Relaxed structures: Pnma NdScO3(100) on P4mm BaTiO3(110)

1 cell of NdScO3(100) on 2 of BaTiO3(110), with [001] along [1-10]; the film is strained by +0.9% and +0.9% in the plane and −1.0% along its normal. The learned potential PET-MAD placed the film on the substrate, for up to three pairs of terminations. DFT then relaxed up to 6 Å on each side of the interface, with the rest of the substrate held and the rest of the film rigid, and the same atoms of each slab alone.

The interface (14 Ba, 14 Nd, 84 O, 14 Sc and 14 Ti atoms), relaxed in r2SCAN+rVV10:
140
Lattice="0 5.6231 0 -8.0758 0 0 0 0 53.76" pbc="T T F"
O -6.103 1.396 7.363
O -2.065 1.396 7.363
Ba -4.04 5.618 8.384
Ba -0.002 5.618 8.384
O -4.111 2.929 8.546
O -0.073 2.929 8.546
Ti -6.017 2.592 8.627
Ti -1.979 2.592 8.627
O -6.12 4.353 9.87
O -2.082 4.353 9.87
O -6.091 1.456 10.034
O -2.053 1.456 10.034
Ti -5.972 5.542 11.34
Ti -1.935 5.542 11.34
O -4.129 5.612 11.338
O -0.091 5.612 11.338
Ba -8.06 2.79 11.383
Ba -4.022 2.79 11.383
O -6.101 1.406 12.765
O -2.063 1.406 12.765
O -6.101 4.217 12.765
O -2.063 4.217 12.765
Ba -8.063 0 14.171
Ba -4.025 0 14.171
Ti -5.989 2.812 14.171
O -4.123 2.812 14.171
Ti -1.951 2.812 14.171
O -0.085 2.812 14.171
O -6.101 1.406 15.577
O -2.063 1.406 15.577
O -6.101 4.217 15.577
O -2.063 4.217 15.577
Ti -5.989 0 16.983
O -4.123 0 16.983
Ti -1.951 0 16.983
O -0.085 0 16.983
Ba -8.063 2.812 16.983
Ba -4.025 2.812 16.983
O -6.101 1.406 18.389
O -2.063 1.406 18.389
O -6.101 4.217 18.389
O -2.063 4.217 18.389
Ba -8.063 0 19.794
Ba -4.025 0 19.794
Ti -5.989 2.812 19.794
O -4.123 2.812 19.794
Ti -1.951 2.812 19.794
O -0.085 2.812 19.794
O -6.102 1.411 21.189
O -2.068 1.4 21.192
O -6.108 4.219 21.206
O -2.063 4.208 21.208
Ti -1.934 0.011 22.605
O -0.088 0.018 22.6
Ba -8.063 2.815 22.598
Ba -4.022 2.816 22.612
Ti -5.99 5.619 22.602
O -4.133 5.609 22.604
O -6.082 1.435 23.98
O -2.08 1.402 23.977
O -2.018 4.226 24.048
O -6.147 4.262 24.034
Ba -4.035 5.618 25.346
Ti -6.035 2.778 25.43
Ti -1.919 2.79 25.438
Ba -8.07 5.604 25.431
O -0.063 2.679 25.456
O -4.135 2.979 25.477
O -5.858 1.395 26.693
O -2.31 1.434 26.701
O -6.327 3.995 26.983
O -1.84 4.024 26.972
Nd -4.059 2.811 27.977
O -0.032 0.59 28.202
Sc -6.117 0.053 28.265
Sc -2.015 0.066 28.262
Nd -0.017 2.899 28.394
O -4.07 5.125 28.388
O -5.59 1.69 29.414
O -2.553 1.687 29.426
O -6.559 4.475 29.891
O -1.583 4.479 29.887
Nd -4.062 0.13 30.789
O -0.032 2.243 30.807
Sc -6.093 2.831 31.075
Sc -2.042 2.839 31.076
O -4.07 3.449 31.277
Nd -0.028 5.581 31.321
O -5.635 1.144 32.208
O -2.496 1.162 32.221
O -6.509 3.933 32.801
O -1.648 3.98 32.795
Nd -4.071 2.785 33.634
O -8.075 0.579 33.705
Sc -6.085 0.032 33.928
Sc -2.049 0.032 33.928
Nd -0.024 2.904 34.218
O -4.094 5.113 34.152
O -5.667 1.758 35.049
O -2.45 1.711 35.055
O -6.486 4.523 35.667
O -1.624 4.569 35.672
Nd -4.062 0.096 36.507
O -0.057 2.303 36.57
Sc -6.087 2.846 36.795
Sc -2.049 2.846 36.793
O -4.037 3.392 37.018
Nd -0.034 5.596 37.087
O -2.471 1.121 37.921
O -5.682 1.169 37.928
O -6.509 3.933 38.538
O -1.648 3.98 38.532
O -8.075 0.579 39.441
Nd -4.071 2.785 39.37
Sc -6.085 0.032 39.665
Sc -2.049 0.032 39.664
O -4.094 5.113 39.889
Nd -0.024 2.904 39.955
O -2.45 1.711 40.792
O -5.667 1.758 40.786
O -6.486 4.523 41.404
O -1.624 4.569 41.409
Nd -4.053 0.087 42.261
O -0.02 2.32 42.435
Sc -6.059 2.873 42.571
Sc -2.049 2.877 42.571
O -4.051 3.392 42.775
Nd -0.014 5.552 42.867
O -5.68 1.133 43.67
O -2.431 1.139 43.671
O -6.475 4.026 44.293
O -1.633 4.029 44.286
O -0.016 0.418 45.338
Nd -4.055 2.869 45.293
Sc -5.978 0.194 45.393
Sc -2.129 0.197 45.391
Nd -0.017 2.745 45.636
O -4.054 5.164 45.694
O -5.958 1.976 46.335
O -2.15 1.978 46.334

The strained slab of Pnma NdScO3(100) alone (14 Nd, 42 O and 14 Sc atoms), relaxed in r2SCAN+rVV10:
70
Lattice="0 5.6231 0 -8.0758 0 0 0 0 33.6" pbc="T T F"
O -6.221 3.703 7.352
O -1.911 3.703 7.353
O -0.029 0.574 7.95
Nd -4.067 2.974 8.069
Sc -1.938 5.49 8.249
O -4.066 5.239 8.347
Sc -6.195 5.489 8.251
Nd -0.028 2.821 8.41
O -5.637 1.646 9.352
O -2.497 1.649 9.355
O -6.532 4.554 9.975
O -1.604 4.56 9.976
Nd -4.061 0.163 10.734
O -0.032 2.241 10.832
Sc -6.093 2.812 11.05
Sc -2.042 2.82 11.05
O -4.069 3.431 11.168
Nd -0.026 5.583 11.385
O -5.62 1.164 12.218
O -2.508 1.181 12.229
O -6.508 3.928 12.801
O -1.646 3.975 12.795
Nd -4.07 2.779 13.634
O -8.073 0.574 13.705
Sc -6.084 0.027 13.928
Sc -2.048 0.027 13.928
Nd -0.023 2.898 14.218
O -4.093 5.108 14.152
O -5.666 1.753 15.049
O -2.449 1.706 15.055
O -6.485 4.518 15.667
O -1.623 4.563 15.672
Nd -4.061 0.091 16.506
O -0.056 2.298 16.57
Sc -6.086 2.841 16.795
Sc -2.048 2.841 16.793
O -4.036 3.387 17.018
Nd -0.032 5.59 17.087
O -2.47 1.115 17.921
O -5.681 1.164 17.928
O -6.508 3.928 18.538
O -1.646 3.975 18.532
O -8.073 0.574 19.441
Nd -4.07 2.779 19.37
Sc -6.084 0.027 19.664
Sc -2.048 0.027 19.664
O -4.093 5.108 19.889
Nd -0.023 2.898 19.954
O -2.449 1.706 20.792
O -5.666 1.753 20.786
O -6.485 4.518 21.404
O -1.623 4.563 21.409
Nd -4.052 0.081 22.261
O -0.018 2.315 22.435
Sc -6.058 2.868 22.571
Sc -2.048 2.871 22.571
O -4.05 3.386 22.775
Nd -0.013 5.547 22.867
O -5.678 1.127 23.67
O -2.429 1.134 23.671
O -6.473 4.02 24.293
O -1.631 4.024 24.286
O -0.015 0.412 25.338
Nd -4.054 2.863 25.293
Sc -5.977 0.188 25.393
Sc -2.127 0.191 25.391
Nd -0.016 2.739 25.636
O -4.053 5.158 25.694
O -5.956 1.97 26.335
O -2.148 1.972 26.334
